Relaxed surfaces of ZrCoZn (Cmcm)

Miller indices refer to the conventional cell with roughly a = 4.0 Å, b = 9.0 Å, c = 5.1 Å. A slab's termination, or an adsorbate's site, needn't be the most stable one. Unless it was free, the lattice is the bulk crystal's, which may come from another functional.

A (010) slab (4 Co, 4 Zn and 4 Zr atoms, net moment 0.6 μB), relaxed in r2SCAN with the first 6 atoms held:
12
Lattice="4.0111 0 0 0 5.0983 0 0 0 23.0574" pbc="T T F"
Zn 2.006 0.009 6.306
Zn 2.006 2.54 6.306
Co 0 3.824 7.19
Zr 0 1.275 8.09
Zr 2.006 3.824 8.867
Co 2.006 1.275 9.847
Zn 0 0.009 10.728
Zn 0 2.54 10.728
Co 2.006 3.824 11.592
Zr 2.006 1.275 12.532
Zr 0 3.824 13.279
Co 0 1.275 14.149

A (010) slab with H added as an adsorbate (8 Co, 1 H, 8 Zn and 8 Zr atoms, net moment 1.6 μB), relaxed in r2SCAN with the first 12 atoms held:
25
Lattice="4.0111 5.0983 0 -4.0111 5.0983 0 0 0 23.0574" pbc="T T F"
Zn -2.006 5.107 6.306
Zn 2.006 5.107 6.306
Zn -2.006 7.638 6.306
Zn 2.006 7.638 6.306
Co 0 3.824 7.19
Co 0 8.922 7.19
Zr 0 1.275 8.09
Zr 0 6.373 8.09
Zr -2.006 3.824 8.867
Zr 2.006 3.824 8.867
Co -2.006 6.373 9.847
Co 2.006 6.373 9.847
Zn 0.008 0.013 10.717
Zn 0.012 2.545 10.728
Zn -0.01 5.109 10.736
Zn -0.018 7.641 10.73
Co -2.012 3.839 11.582
Co 2.011 3.82 11.622
Zr 2.013 6.375 12.485
Zr -2.011 6.377 12.614
Zr -0.095 3.815 13.297
Zr -0.002 8.952 13.275
Co -0.121 1.303 14.158
Co 0.036 6.356 14.206
H -1.27 5.315 14.353

A (010) slab with H added as an adsorbate (8 Co, 1 H, 8 Zn and 8 Zr atoms, net moment 1 μB), relaxed in r2SCAN with the first 12 atoms held:
25
Lattice="4.0111 5.0983 0 -4.0111 5.0983 0 0 0 23.0574" pbc="T T F"
Zn -2.006 5.107 6.306
Zn 2.006 5.107 6.306
Zn -2.006 7.638 6.306
Zn 2.006 7.638 6.306
Co 0 3.824 7.19
Co 0 8.922 7.19
Zr 0 1.275 8.09
Zr 0 6.373 8.09
Zr -2.006 3.824 8.867
Zr 2.006 3.824 8.867
Co -2.006 6.373 9.847
Co 2.006 6.373 9.847
Zn 0.001 0.015 10.736
Zn -0.004 2.55 10.733
Zn -0.001 5.113 10.736
Zn 0.004 7.648 10.733
Co 2.006 3.819 11.609
Co -2.006 3.881 11.639
Zr 2.006 6.395 12.539
Zr -2.006 6.37 12.564
H -2.006 3.402 13.157
Zr 0.125 3.842 13.311
Zr -0.125 8.94 13.311
Co -0.011 1.27 14.184
Co 0.011 6.368 14.184

A (010) slab with H added as an adsorbate (8 Co, 1 H, 8 Zn and 8 Zr atoms, net moment 0.3 μB), relaxed in r2SCAN with the first 12 atoms held:
25
Lattice="4.0111 5.0983 0 -4.0111 5.0983 0 0 0 23.0574" pbc="T T F"
Zn -2.006 5.107 6.306
Zn 2.006 5.107 6.306
Zn -2.006 7.638 6.306
Zn 2.006 7.638 6.306
Co 0 3.824 7.19
Co 0 8.922 7.19
Zr 0 1.275 8.09
Zr 0 6.373 8.09
Zr -2.006 3.824 8.867
Zr 2.006 3.824 8.867
Co -2.006 6.373 9.847
Co 2.006 6.373 9.847
Zn 0 0.018 10.717
Zn 0 2.537 10.732
Zn 0 5.098 10.729
Zn 0 7.646 10.708
Co -2.015 3.824 11.597
Co 2.015 3.824 11.597
Zr -1.977 6.374 12.559
Zr 1.977 6.374 12.559
Zr 0 3.797 13.313
Zr 0 8.948 13.256
Co 0 1.281 14.149
Co 0 6.265 14.099
H 0 4.985 15.064
